Relaxed point defects in Y2TiO5 (Pnma)

Each is one defect in a periodic cell, named by the atoms that it adds and removes. Nearby atoms may have rearranged, and its site needn't be the most stable one. Unless it was free, the lattice is the bulk crystal's, which may come from another functional.

O in place of one Ti atom (O61Ti11Y24, charge -2), loosely relaxed in r2SCAN:
96
Lattice="10.3399 0 0 0 11.0615 0 0 0 11.2424" pbc="T T T"
Y 3.708 2.702 0.623
O 2.267 4.677 0.562
O 2.262 8.225 0.564
Y 3.711 10.199 0.624
O 2.484 0.919 0.71
Y 3.77 6.456 0.669
O 5.223 0.92 1.173
O 5.122 4.632 1.193
O 5.125 8.276 1.195
O 7.985 0.923 1.308
Ti 8.572 2.77 1.337
O 7.913 4.609 1.311
Ti 8.545 6.454 1.346
O 7.912 8.3 1.31
Ti 8.572 10.137 1.337
O 10.29 2.786 1.77
O 10.269 6.452 1.769
O 10.29 10.119 1.771
Y 1.258 0.921 2.445
Y 1.203 4.619 2.54
Y 1.203 8.285 2.54
O 2.521 2.814 2.644
O 2.533 6.452 2.642
O 2.522 10.091 2.643
O 7.67 2.764 3.027
O 7.665 6.454 3.036
O 7.67 10.143 3.028
Y 6.356 0.923 3.104
Y 6.343 4.602 3.102
Y 6.344 8.304 3.104
O 5.101 2.753 3.921
O 5.125 6.453 3.917
O 5.1 10.152 3.92
O 2.709 0.922 4.324
Ti 3.359 2.753 4.328
Ti 3.387 6.453 4.324
Ti 3.359 10.151 4.328
O 2.752 4.607 4.38
O 10.243 4.643 4.422
O 2.749 8.298 4.38
O 10.243 8.263 4.423
O 10.223 0.922 4.485
Y 8.906 2.776 4.962
Y 8.915 6.453 4.974
Y 8.906 10.13 4.963
O 7.463 4.606 5.131
O 7.463 8.301 5.132
O 7.45 0.923 5.162
O 2.85 6.453 6.119
O 2.808 2.713 6.159
O 2.809 10.192 6.158
Y 1.283 0.923 6.282
Y 1.393 4.619 6.271
Y 1.392 8.287 6.272
O 0.001 2.867 6.722
O 0.003 10.044 6.724
O 0.034 6.452 6.79
O 7.56 2.772 6.934
O 7.577 6.453 6.912
O 7.56 10.137 6.935
Ti 6.924 0.924 6.991
Ti 6.941 4.613 6.959
Ti 6.943 8.293 6.96
O 5.179 0.922 7.433
O 5.209 4.598 7.371
O 5.211 8.305 7.371
O 2.611 4.676 8.145
Y 3.97 6.452 8.141
O 2.611 8.227 8.143
Y 3.925 2.798 8.211
Y 3.929 10.103 8.21
O 2.463 0.918 8.295
O 7.873 0.924 8.639
Y 9.166 2.823 8.688
O 7.802 4.634 8.654
Y 9.168 6.455 8.74
O 7.806 8.275 8.653
Y 9.17 10.089 8.689
O 0.151 0.931 8.764
O 1.46 0.898 9.381
O 0.08 4.604 9.463
O 0.083 8.305 9.462
Ti 1.843 4.622 9.934
Ti 1.846 8.279 9.935
O 5.347 2.749 10.05
O 2.668 3.006 9.968
O 2.56 6.451 9.963
O 2.686 9.887 9.97
O 5.357 10.16 10.048
O 5.294 6.451 10.066
Y 6.62 0.924 10.597
Y 6.583 4.597 10.615
Y 6.582 8.309 10.614
O 8.12 2.767 10.743
O 8.121 10.141 10.743
O 8.056 6.454 10.761

O in place of one Ti atom (O61Ti11Y24, charge -4), loosely relaxed in r2SCAN:
96
Lattice="10.3399 0 0 0 11.0615 0 0 0 11.2424" pbc="T T T"
O 2.308 4.663 0.543
O 2.309 8.242 0.541
Y 3.669 2.695 0.581
Y 3.78 6.45 0.646
Y 3.671 10.214 0.585
O 2.476 0.924 0.722
O 5.208 0.926 1.221
O 5.141 4.638 1.205
O 5.137 8.269 1.202
O 7.998 0.922 1.33
O 7.929 4.619 1.326
Ti 8.559 6.452 1.341
O 7.926 8.287 1.326
Ti 8.573 2.769 1.351
Ti 8.572 10.135 1.351
O 10.296 6.453 1.715
O 10.299 2.795 1.769
O 10.298 10.107 1.771
Y 1.266 0.92 2.472
Y 1.225 4.627 2.517
Y 1.225 8.278 2.519
O 2.521 2.815 2.636
O 2.557 6.452 2.601
O 2.522 10.089 2.636
O 7.69 2.77 3.035
O 7.701 6.453 3.047
O 7.691 10.135 3.037
Y 6.378 0.921 3.136
Y 6.374 4.606 3.116
Y 6.374 8.301 3.114
O 5.137 2.78 3.928
O 5.156 6.453 3.908
O 5.138 10.125 3.929
O 2.825 0.92 4.308
Ti 3.385 2.759 4.312
O 2.766 4.631 4.328
Ti 3.412 6.452 4.299
O 2.765 8.27 4.328
Ti 3.385 10.143 4.312
O 10.276 4.671 4.386
O 10.274 8.234 4.391
O 10.297 0.924 4.489
Y 8.976 2.765 4.985
Y 8.933 6.451 4.991
Y 8.977 10.145 4.986
O 7.537 0.924 5.128
O 7.503 4.609 5.138
O 7.504 8.298 5.138
O 2.818 2.789 6.1
O 2.908 6.451 6.104
O 2.819 10.112 6.1
Y 1.418 4.633 6.25
Y 1.42 8.272 6.253
Y 1.395 0.919 6.48
O 0.038 2.964 6.714
O 0.038 9.939 6.715
O 0.064 6.453 6.795
O 7.638 2.764 6.931
O 7.624 6.454 6.936
O 7.639 10.144 6.931
Ti 6.992 0.924 6.984
Ti 6.991 4.591 6.983
Ti 6.99 8.316 6.982
O 5.267 0.925 7.296
O 5.257 4.606 7.358
O 5.256 8.299 7.358
O 2.795 0.921 8.08
O 2.632 4.668 8.146
Y 3.991 6.451 8.135
O 2.635 8.236 8.147
Y 3.897 2.716 8.193
Y 3.897 10.19 8.192
O 0.072 0.92 8.368
O 7.719 0.922 8.712
O 7.816 4.611 8.685
Y 9.167 6.453 8.745
O 7.817 8.295 8.684
Y 9.225 2.732 8.784
Y 9.222 10.174 8.784
O 0.069 4.625 9.505
O 0.069 8.281 9.503
O 10.196 0.926 9.831
O 2.539 2.937 9.945
Ti 1.841 4.603 9.912
Ti 1.839 8.303 9.912
O 2.541 9.968 9.947
O 2.565 6.454 9.954
O 5.289 2.75 10.081
O 5.291 6.454 10.059
O 5.286 10.153 10.08
Y 6.587 0.919 10.639
Y 6.573 4.593 10.619
Y 6.576 8.313 10.618
O 8.024 2.791 10.792
O 8.043 6.453 10.767
O 8.027 10.113 10.791

O in place of one Ti atom (O61Ti11Y24, charge +1, atomic moments summing to 0.8 μB), loosely relaxed in r2SCAN:
96
Lattice="10.3399 0 0 0 11.0615 0 0 0 11.2424" pbc="T T T"
O 2.357 8.418 0.394
O 2.328 4.672 0.521
Y 3.784 2.845 0.592
Y 3.783 6.474 0.638
O 2.502 0.987 0.697
Y 3.827 10.186 0.671
O 5.153 0.934 1.175
O 5.13 4.662 1.173
O 5.12 8.313 1.184
O 7.929 0.918 1.289
Ti 8.566 2.766 1.338
O 7.933 4.599 1.301
Ti 8.563 6.45 1.336
O 7.922 8.292 1.303
Ti 8.545 10.139 1.329
O 10.3 6.473 1.738
O 10.295 2.764 1.773
O 10.276 10.156 1.756
Y 1.221 4.622 2.516
Y 1.195 8.319 2.515
Y 1.155 0.932 2.563
O 2.541 2.773 2.607
O 2.544 6.491 2.592
O 2.524 10.145 2.587
O 7.692 2.756 3.033
O 7.698 6.442 3.03
O 7.686 10.141 3.028
Y 6.365 0.926 3.111
Y 6.362 4.609 3.112
Y 6.37 8.288 3.106
O 5.106 2.753 3.904
O 5.116 6.463 3.906
O 5.106 10.147 3.875
O 2.689 0.922 4.323
Ti 3.374 2.754 4.317
Ti 3.382 6.47 4.306
O 2.742 8.321 4.342
Ti 3.371 10.153 4.286
O 2.764 4.613 4.363
O 10.281 4.598 4.436
O 10.292 8.295 4.424
O 10.246 0.91 4.469
Y 8.917 2.774 4.978
Y 8.953 6.428 4.963
Y 8.904 10.119 4.972
O 7.478 4.589 5.127
O 7.512 8.277 5.121
O 7.478 0.91 5.161
O 2.837 6.494 6.136
O 2.86 10.183 6.133
Y 1.325 0.905 6.241
O 2.835 2.692 6.173
Y 1.411 4.609 6.275
Y 1.394 8.308 6.259
O 0.05 2.761 6.79
O 0.063 6.456 6.789
O 0.009 10.089 6.767
O 7.597 2.759 6.938
Ti 6.941 4.592 6.95
O 7.602 6.415 6.901
Ti 6.957 8.236 6.923
O 7.507 10.109 6.945
Ti 6.985 0.932 6.979
O 5.204 8.232 7.273
O 5.236 0.956 7.437
O 5.211 4.603 7.394
Y 4.167 10.088 8.012
Y 3.966 6.448 8.139
Y 3.948 2.795 8.213
O 2.631 4.652 8.18
O 2.524 0.709 8.331
O 2.673 8.442 8.292
O 7.961 0.899 8.645
O 7.813 4.585 8.647
O 7.77 8.235 8.641
Y 9.174 2.803 8.713
Y 9.143 6.4 8.714
Y 9.101 10.019 8.691
O 0.329 0.695 9.237
O 0.017 8.211 9.449
O 0.06 4.568 9.475
O 1.673 0.589 9.587
Ti 1.81 4.554 9.92
O 2.417 6.46 9.931
Ti 1.743 8.203 9.878
O 2.575 2.888 9.954
O 5.157 10.113 10.038
O 5.315 2.783 10.069
O 5.229 6.458 10.056
O 1.984 10.311 10.223
Y 6.609 0.941 10.587
Y 6.609 4.617 10.603
Y 6.589 8.265 10.614
O 8.076 2.747 10.741
O 8.005 10.125 10.731
O 8.029 6.448 10.752

O in place of one Ti atom (O61Ti11Y24, charge -1, atomic moments summing to 0.9 μB), loosely relaxed in r2SCAN:
96
Lattice="10.3399 0 0 0 11.0615 0 0 0 11.2424" pbc="T T T"
O 2.274 4.658 0.541
O 2.27 8.25 0.541
Y 3.702 2.704 0.606
Y 3.708 10.199 0.611
O 2.474 0.92 0.684
Y 3.76 6.456 0.662
O 5.215 0.923 1.164
O 5.118 4.635 1.188
O 5.121 8.271 1.191
O 7.984 0.922 1.302
Ti 8.568 2.772 1.337
O 7.91 4.609 1.31
Ti 8.545 6.454 1.349
O 7.909 8.3 1.311
Ti 8.568 10.135 1.338
O 10.288 2.792 1.766
O 10.267 6.453 1.783
O 10.288 10.113 1.768
Y 1.255 0.922 2.423
Y 1.204 4.617 2.536
Y 1.204 8.289 2.536
O 2.53 2.817 2.632
O 2.533 6.453 2.641
O 2.53 10.089 2.632
O 7.676 2.763 3.031
O 7.668 6.453 3.037
O 7.678 10.145 3.033
Y 6.358 0.922 3.096
Y 6.34 4.606 3.099
Y 6.341 8.302 3.101
O 5.107 2.753 3.91
O 5.121 6.454 3.921
O 5.108 10.153 3.91
O 2.712 0.922 4.296
Ti 3.369 2.759 4.314
Ti 3.383 6.455 4.326
Ti 3.369 10.147 4.314
O 10.221 0.921 4.437
O 2.754 4.602 4.387
O 10.254 4.618 4.444
O 2.752 8.305 4.387
O 10.256 8.29 4.446
Y 8.898 2.77 4.968
Y 8.922 6.454 4.972
Y 8.898 10.135 4.971
O 7.469 4.603 5.129
O 7.471 8.302 5.13
O 7.447 0.924 5.17
O 2.827 6.454 6.122
Y 1.301 0.924 6.165
O 2.819 2.692 6.161
O 2.821 10.213 6.16
Y 1.396 4.609 6.281
Y 1.396 8.299 6.283
O 0.01 2.795 6.761
O 0.034 6.452 6.79
O 0.011 10.115 6.765
O 7.549 2.776 6.943
Ti 6.938 4.621 6.949
O 7.575 6.451 6.911
Ti 6.94 8.283 6.948
O 7.547 10.132 6.943
Ti 6.94 0.924 6.994
O 5.207 4.609 7.363
O 5.209 8.293 7.359
O 5.195 0.926 7.46
Y 3.966 6.454 8.144
Y 3.965 2.827 8.195
O 2.621 4.67 8.157
O 2.622 8.239 8.156
Y 3.975 10.078 8.189
O 2.386 0.918 8.292
O 7.938 0.923 8.639
Y 9.127 2.854 8.691
O 7.802 4.635 8.651
Y 9.17 6.453 8.742
O 7.803 8.27 8.65
Y 9.123 10.054 8.691
O 0.28 0.926 9.063
O 1.564 0.869 9.419
O 0.071 4.602 9.463
O 0.076 8.303 9.464
O 2.613 2.954 9.932
Ti 1.828 4.613 9.928
Ti 1.831 8.284 9.927
O 2.631 9.949 9.933
O 5.329 2.761 10.043
O 2.531 6.453 9.955
O 5.337 10.15 10.04
O 5.276 6.451 10.068
Y 6.615 0.924 10.6
Y 6.576 4.607 10.623
Y 6.573 8.299 10.623
O 8.1 2.768 10.739
O 8.102 10.138 10.739
O 8.047 6.455 10.76

O in place of one Ti atom (O61Ti11Y24, charge -3, atomic moments summing to 0.9 μB), loosely relaxed in r2SCAN:
96
Lattice="10.3399 0 0 0 11.0615 0 0 0 11.2424" pbc="T T T"
O 2.305 4.661 0.539
O 2.305 8.244 0.539
Y 3.674 2.697 0.581
Y 3.777 6.452 0.649
Y 3.674 10.208 0.58
O 2.464 0.922 0.687
O 5.213 0.924 1.177
O 5.137 4.636 1.191
O 5.137 8.27 1.19
O 7.992 0.921 1.301
Ti 8.567 2.77 1.336
O 7.921 4.615 1.315
Ti 8.551 6.453 1.338
O 7.92 8.29 1.316
Ti 8.567 10.133 1.337
O 10.283 6.453 1.736
O 10.291 2.798 1.756
O 10.291 10.104 1.757
Y 1.254 0.921 2.444
Y 1.218 4.623 2.515
Y 1.219 8.281 2.516
O 2.515 2.809 2.624
O 2.544 6.452 2.601
O 2.516 10.095 2.623
O 7.697 2.762 3.032
O 7.695 6.452 3.044
O 7.697 10.143 3.033
Y 6.371 0.922 3.106
Y 6.366 4.602 3.102
Y 6.366 8.303 3.102
O 5.13 2.769 3.897
O 5.143 6.452 3.897
O 5.131 10.136 3.898
O 2.786 0.921 4.314
Ti 3.383 2.766 4.291
O 2.757 4.628 4.325
Ti 3.4 6.452 4.294
O 2.757 8.276 4.325
Ti 3.383 10.138 4.292
O 10.269 4.641 4.416
O 10.269 8.263 4.417
O 10.276 0.922 4.462
Y 8.958 2.757 4.986
Y 8.924 6.452 4.991
Y 8.958 10.149 4.987
O 7.503 0.923 5.142
O 7.492 4.602 5.135
O 7.492 8.304 5.136
O 2.828 2.793 6.089
O 2.876 6.452 6.1
O 2.828 10.111 6.089
Y 1.429 0.921 6.346
Y 1.417 4.623 6.253
Y 1.417 8.281 6.253
O 0.049 2.859 6.755
O 0.051 6.451 6.793
O 0.049 10.045 6.757
O 7.642 2.769 6.944
O 7.598 6.453 6.933
O 7.641 10.14 6.944
Ti 7.016 0.924 6.998
Ti 6.975 4.595 6.973
Ti 6.975 8.314 6.974
O 5.302 0.923 7.411
O 5.247 4.594 7.37
O 5.247 8.31 7.371
O 2.725 0.922 8.058
O 2.624 4.668 8.147
Y 3.984 6.452 8.132
O 2.625 8.236 8.147
Y 3.883 2.72 8.193
Y 3.883 10.185 8.192
O 7.903 0.923 8.683
O 7.829 4.611 8.673
Y 9.164 6.453 8.742
O 7.83 8.295 8.672
O 0.345 0.925 8.76
Y 9.223 2.803 8.764
Y 9.224 10.106 8.765
O 0.068 4.63 9.496
O 0.068 8.277 9.495
O 2.531 2.931 9.941
Ti 1.84 4.606 9.917
Ti 1.84 8.299 9.916
O 2.532 9.974 9.94
O 2.568 6.452 9.953
O 10.236 0.927 10.059
O 5.284 2.747 10.064
O 5.288 6.453 10.053
O 5.283 10.159 10.063
Y 6.593 0.922 10.596
Y 6.564 4.593 10.611
Y 6.565 8.313 10.61
O 8.034 2.79 10.762
O 8.035 6.453 10.761
O 8.035 10.114 10.762

Y in place of one O atom (O59Ti12Y25, charge +1), loosely relaxed in r2SCAN:
96
Lattice="10.3399 0 0 0 11.0615 0 0 0 11.2424" pbc="T T T"
O 2.331 0.922 0.491
O 2.295 4.64 0.494
O 2.295 8.266 0.494
Y 3.74 2.766 0.638
Y 3.739 10.139 0.638
Y 3.743 6.452 0.663
O 5.124 0.921 1.084
O 7.99 0.92 1.202
O 5.069 4.601 1.214
O 5.068 8.304 1.214
Ti 8.537 2.802 1.277
O 7.853 4.628 1.303
Ti 8.491 6.452 1.333
O 7.852 8.276 1.302
Ti 8.536 10.101 1.276
O 10.265 2.82 1.665
O 10.227 6.452 1.748
O 10.265 10.084 1.665
Y 1.085 0.922 2.445
O 2.431 2.726 2.518
Y 1.127 4.626 2.492
Y 1.126 8.279 2.493
O 2.43 10.179 2.519
O 2.477 6.454 2.6
Y 6.462 0.921 2.871
O 7.7 2.772 2.991
O 7.618 6.452 3.043
O 7.699 10.132 2.991
Y 6.318 4.594 3.112
Y 6.318 8.31 3.112
O 5.082 2.569 3.855
O 5.047 6.451 3.888
O 5.081 10.336 3.857
Ti 3.269 2.807 4.166
Ti 3.269 10.1 4.167
Ti 3.309 6.454 4.301
O 10.182 0.92 4.42
O 2.609 4.608 4.364
O 10.188 4.617 4.437
O 2.609 8.299 4.368
O 10.188 8.288 4.436
Y 8.901 2.77 4.95
Y 8.856 6.452 4.957
Y 8.901 10.132 4.951
O 7.252 0.923 5.1
O 7.414 4.572 5.135
O 7.414 8.331 5.135
Y 4.928 0.924 5.492
O 3.176 2.463 6.063
O 2.827 6.451 6.136
O 3.176 10.446 6.062
Y 1.378 0.923 6.248
Y 1.335 4.652 6.277
Y 1.334 8.25 6.279
O 0.145 2.776 6.78
O 0.031 6.452 6.784
O 0.145 10.128 6.78
O 7.712 2.758 6.948
O 7.56 6.452 6.916
O 7.712 10.147 6.947
Ti 6.96 4.6 6.978
Ti 6.96 8.306 6.978
Ti 7.129 0.921 7.085
O 5.232 4.572 7.404
O 5.232 8.332 7.404
O 5.343 0.922 7.718
Y 3.967 6.452 8.118
O 2.617 0.922 8.243
Y 3.94 2.772 8.234
O 2.614 4.59 8.177
O 2.615 8.314 8.177
Y 3.939 10.134 8.234
O 7.816 4.611 8.664
O 7.816 8.294 8.663
O 7.959 0.922 8.773
Y 9.203 2.791 8.773
Y 9.11 6.453 8.75
Y 9.203 10.115 8.772
O 0.053 4.646 9.506
O 0.054 8.259 9.505
O 0.055 0.923 9.561
Ti 1.781 0.923 9.932
Ti 1.786 4.63 9.912
O 2.45 6.452 9.91
Ti 1.786 8.276 9.911
O 2.395 2.787 9.966
O 2.394 10.12 9.965
O 5.206 2.809 10.097
O 5.204 6.451 10.071
O 5.206 10.095 10.096
Y 6.548 0.921 10.52
Y 6.54 4.621 10.598
Y 6.539 8.282 10.597
O 7.987 2.814 10.722
O 7.997 6.452 10.746
O 7.987 10.089 10.721

Y in place of one O atom (O59Ti12Y25, charge +3), loosely relaxed in r2SCAN:
96
Lattice="10.3399 0 0 0 11.0615 0 0 0 11.2424" pbc="T T T"
O 2.321 0.922 0.491
O 2.294 4.634 0.497
O 2.294 8.272 0.497
Y 3.74 2.769 0.633
Y 3.74 10.136 0.633
Y 3.75 6.453 0.667
O 5.118 0.921 1.103
O 7.971 0.921 1.222
O 5.07 4.586 1.219
O 5.07 8.319 1.219
Ti 8.53 2.803 1.287
O 7.861 4.622 1.311
Ti 8.488 6.452 1.325
O 7.86 8.283 1.311
Ti 8.529 10.101 1.286
O 10.259 2.808 1.674
O 10.226 6.452 1.724
O 10.258 10.096 1.673
Y 1.071 0.922 2.409
O 2.41 2.736 2.54
Y 1.095 4.643 2.466
Y 1.095 8.262 2.466
O 2.41 10.17 2.54
O 2.476 6.453 2.603
Y 6.461 0.921 2.862
O 7.691 2.756 3.016
O 7.623 6.452 3.043
O 7.691 10.148 3.016
Y 6.343 4.606 3.105
Y 6.343 8.299 3.105
O 5.031 2.58 3.833
O 5.031 10.321 3.834
O 5.036 6.452 3.884
Ti 3.28 2.925 4.14
Ti 3.278 9.981 4.14
Ti 3.307 6.452 4.301
O 10.219 0.922 4.443
O 2.566 4.637 4.374
O 10.187 4.617 4.443
O 2.568 8.269 4.374
O 10.187 8.288 4.442
Y 8.934 2.809 4.945
Y 8.934 10.095 4.945
Y 8.843 6.452 4.964
O 7.423 4.564 5.142
O 7.423 8.34 5.143
O 7.074 0.922 5.186
Y 4.784 0.921 5.471
O 3.185 2.46 5.999
O 3.184 10.444 6
O 2.825 6.453 6.134
Y 1.35 0.922 6.3
Y 1.309 4.682 6.314
Y 1.309 8.223 6.314
O 0.172 2.777 6.786
O 0.011 6.453 6.794
O 0.172 10.129 6.786
O 7.764 2.731 6.948
O 7.54 6.452 6.924
O 7.764 10.174 6.947
Ti 6.971 4.597 6.983
Ti 6.97 8.309 6.984
Ti 7.166 0.922 7.121
O 5.241 4.56 7.398
O 5.24 8.345 7.398
O 5.386 0.921 7.576
Y 3.988 6.452 8.118
O 2.688 0.922 8.226
O 2.626 4.592 8.174
O 2.626 8.313 8.175
Y 3.952 2.81 8.251
Y 3.952 10.095 8.251
O 7.818 4.598 8.665
O 7.818 8.307 8.665
O 7.955 0.922 8.771
Y 9.227 2.805 8.79
Y 9.102 6.453 8.766
Y 9.227 10.1 8.789
O 0.094 0.922 9.495
O 0.063 4.655 9.496
O 0.062 8.25 9.497
Ti 1.812 0.922 9.913
Ti 1.793 4.638 9.916
O 2.459 6.452 9.911
Ti 1.792 8.267 9.916
O 2.405 2.788 9.957
O 2.405 10.118 9.956
O 5.211 2.78 10.084
O 5.209 6.452 10.074
O 5.211 10.123 10.084
Y 6.563 0.921 10.568
Y 6.538 4.618 10.597
Y 6.538 8.286 10.597
O 7.997 2.803 10.731
O 7.998 10.1 10.731
O 7.984 6.453 10.751

Y in place of one O atom (O59Ti12Y25, charge +5), loosely relaxed in r2SCAN:
96
Lattice="10.3399 0 0 0 11.0615 0 0 0 11.2424" pbc="T T T"
O 2.141 0.436 0.13
O 2.139 8.759 0.131
O 2.354 4.597 0.501
Y 3.901 2.852 0.708
Y 3.893 6.35 0.706
Y 3.963 10.125 0.833
O 5.038 0.964 1.178
O 5.175 4.602 1.18
O 5.042 8.23 1.177
O 7.755 0.881 1.319
Ti 8.55 2.745 1.344
O 7.993 4.6 1.292
Ti 8.551 6.453 1.344
O 7.757 8.319 1.319
Ti 8.316 10.131 1.495
O 10.297 2.675 1.712
O 10.298 6.524 1.711
O 10.123 10.129 1.879
O 2.541 2.723 2.545
Y 1.187 4.599 2.482
O 2.54 6.474 2.546
Y 1.183 0.957 2.648
O 2.428 10.13 2.561
Y 1.185 8.24 2.652
O 7.725 2.752 3.039
O 7.726 6.448 3.039
Y 6.311 0.972 3.168
Y 6.429 4.601 3.151
Y 6.312 8.226 3.168
O 7.568 10.13 3.161
O 5.023 10.129 3.7
O 5.104 2.799 3.873
O 5.103 6.399 3.874
O 2.745 0.919 4.324
Ti 3.378 2.776 4.296
O 2.729 4.599 4.304
Ti 3.376 6.422 4.298
O 2.746 8.278 4.325
Ti 3.338 10.129 4.255
O 10.32 4.599 4.446
O 10.319 0.913 4.47
O 10.316 8.286 4.47
Y 8.99 2.777 4.976
Y 8.99 6.422 4.976
Y 8.929 10.13 4.97
O 7.542 0.953 5.105
O 7.538 4.6 5.124
O 7.541 8.246 5.108
O 2.869 2.74 6.137
O 2.867 6.459 6.14
O 2.904 10.129 6.108
Y 1.436 0.893 6.264
Y 1.422 4.6 6.296
Y 1.434 8.307 6.262
O 0.035 10.131 6.756
O 7.428 10.131 6.848
Ti 6.972 0.985 6.879
O 0.118 2.708 6.868
O 7.652 2.782 6.912
Ti 7.007 4.6 6.93
O 7.651 6.418 6.913
O 0.117 6.492 6.867
Ti 6.971 8.215 6.881
O 5.223 1.013 7.21
O 5.222 8.183 7.216
O 5.261 4.599 7.336
Y 4.301 10.13 7.909
Y 4.088 2.801 8.077
Y 4.085 6.392 8.078
O 2.674 4.596 8.231
O 2.769 0.697 8.327
O 2.765 8.505 8.327
Y 8.971 10.131 8.474
O 7.776 0.915 8.618
O 7.78 8.284 8.618
Y 9.123 2.764 8.712
O 7.848 4.599 8.651
Y 9.126 6.434 8.714
O 0.095 0.753 9.484
O 0.088 4.598 9.521
O 0.095 8.446 9.487
Ti 1.836 1.21 9.755
Ti 1.836 7.986 9.755
Ti 1.812 4.598 9.922
O 2.559 2.826 9.982
O 2.558 6.37 9.981
O 5.288 2.77 10.06
O 5.287 6.43 10.059
O 5.226 10.126 10.069
Y 6.56 0.964 10.564
Y 6.668 4.6 10.584
Y 6.563 8.231 10.564
O 8.054 2.711 10.754
O 8.057 6.488 10.754
O 8.402 10.133 10.79
Y 0.332 10.132 11.039

Y in place of one O atom (O59Ti12Y25, charge -1), loosely relaxed in r2SCAN:
96
Lattice="10.3399 0 0 0 11.0615 0 0 0 11.2424" pbc="T T T"
Y 0.844 10.131 0.29
O 2.317 4.635 0.521
O 2.22 8.296 0.545
Y 3.809 2.837 0.644
Y 3.738 6.469 0.633
Y 3.968 10.129 0.699
O 5.068 0.991 1.135
O 5.103 8.233 1.141
O 5.113 4.641 1.178
Ti 8.439 10.14 1.249
O 7.877 0.962 1.283
Ti 8.529 2.78 1.345
O 7.881 4.624 1.301
Ti 8.545 6.461 1.347
O 7.879 8.271 1.286
O 10.261 2.804 1.801
O 10.277 6.431 1.812
O 10.123 10.165 2.349
O 2.397 10.219 2.409
O 2.538 2.746 2.542
Y 1.211 4.607 2.516
O 2.544 6.435 2.587
Y 1.084 1.018 2.716
Y 1.147 8.227 2.654
Y 6.39 0.909 3.084
O 7.704 2.787 3.052
Y 6.372 4.624 3.114
O 7.715 6.452 3.054
Y 6.391 8.322 3.091
O 7.616 10.146 3.15
O 4.986 10.153 3.578
O 5.119 2.77 3.857
O 5.133 6.46 3.886
Ti 3.297 10.162 4.175
O 2.692 0.945 4.316
Ti 3.387 2.776 4.27
O 2.752 4.6 4.304
Ti 3.395 6.452 4.275
O 2.736 8.309 4.283
O 10.298 4.61 4.477
O 10.284 8.2 4.549
O 10.255 1.033 4.574
Y 8.998 10.14 4.837
Y 8.931 2.804 5.021
Y 8.946 6.437 5.014
O 7.49 0.964 5.115
O 7.483 4.62 5.136
O 7.502 8.274 5.119
O 2.88 2.777 6.102
O 2.86 6.447 6.1
O 2.882 10.151 6.052
Y 1.441 0.924 6.289
Y 1.433 4.607 6.276
Y 1.442 8.314 6.27
O 0.1 10.148 6.805
Ti 6.999 0.929 6.926
O 0.098 2.788 6.88
O 7.634 2.79 6.938
O 0.102 6.441 6.868
O 7.642 6.449 6.935
Ti 7 8.3 6.928
O 7.612 10.148 6.879
Ti 6.997 4.621 6.967
O 5.268 0.934 7.326
O 5.255 4.615 7.337
O 5.267 8.289 7.327
O 2.736 0.925 8.133
Y 4.021 2.776 8.108
Y 4.01 6.44 8.101
O 2.714 8.305 8.123
Y 4.006 10.145 8.107
O 2.681 4.585 8.201
O 7.843 0.949 8.633
O 7.85 8.287 8.633
O 7.856 4.624 8.668
Y 9.112 10.149 8.678
Y 9.17 2.777 8.767
Y 9.185 6.465 8.759
O 0.038 0.823 9.645
O 0.081 4.62 9.554
O 0.077 8.437 9.602
Ti 1.845 0.993 9.829
Ti 1.889 8.264 9.837
Ti 1.83 4.614 9.922
O 2.497 6.428 9.918
O 2.48 2.778 10.005
O 5.259 2.814 10.031
O 5.256 6.44 10.026
O 5.253 10.143 10.033
O 2.516 10.159 9.974
Y 6.587 0.943 10.569
Y 6.592 4.632 10.592
Y 6.592 8.286 10.568
O 8.028 2.789 10.748
O 8.048 6.455 10.746
O 7.914 10.149 10.67
